Relaxed structures: ScZrRh6

In ScZrRh6, a fraction x of the Zr atoms was replaced by Hf. Every composition used one cell of 16 atoms with 2 of these sites, and the atoms and the lattice relaxed.

ScZrRh6 (P4/mmm), relaxed in PBEsol (GPAW):
{"group": "P4/mmm", "cell": {"a": 5.512, "c": 3.895}, "sites": [["Rh", "2f", 0, 0.5, 0], ["Rh", "4k", 0.2488, 0.2488, 0.5], ["Sc", "1a", 0, 0, 0], ["Zr", "1c", 0.5, 0.5, 0]]}

Sc2HfZrRh12 (I4/mmm), relaxed in PBEsol (GPAW):
{"group": "I4/mmm", "cell": {"a": 7.792, "c": 7.788}, "sites": [["Hf", "2a", 0, 0, 0], ["Rh", "8h", 0.2494, 0.2494, 0], ["Rh", "16n", 0, 0.2505, 0.2492], ["Sc", "4c", 0, 0.5, 0], ["Zr", "2b", 0, 0, 0.5]]}

ScHfRh6 (P4/mmm), relaxed in r2SCAN (VASP):
{"group": "P4/mmm", "cell": {"a": 5.53, "c": 3.906}, "sites": [["Hf", "1c", 0.5, 0.5, 0], ["Rh", "2f", 0, 0.5, 0], ["Rh", "4k", 0.2513, 0.2513, 0.5], ["Sc", "1a", 0, 0, 0]]}

ScHfRh6 (P4/mmm), relaxed in PBEsol (GPAW):
{"group": "P4/mmm", "cell": {"a": 5.508, "c": 3.892}, "sites": [["Hf", "1c", 0.5, 0.5, 0], ["Rh", "2f", 0, 0.5, 0], ["Rh", "4k", 0.2502, 0.2502, 0.5], ["Sc", "1a", 0, 0, 0]]}
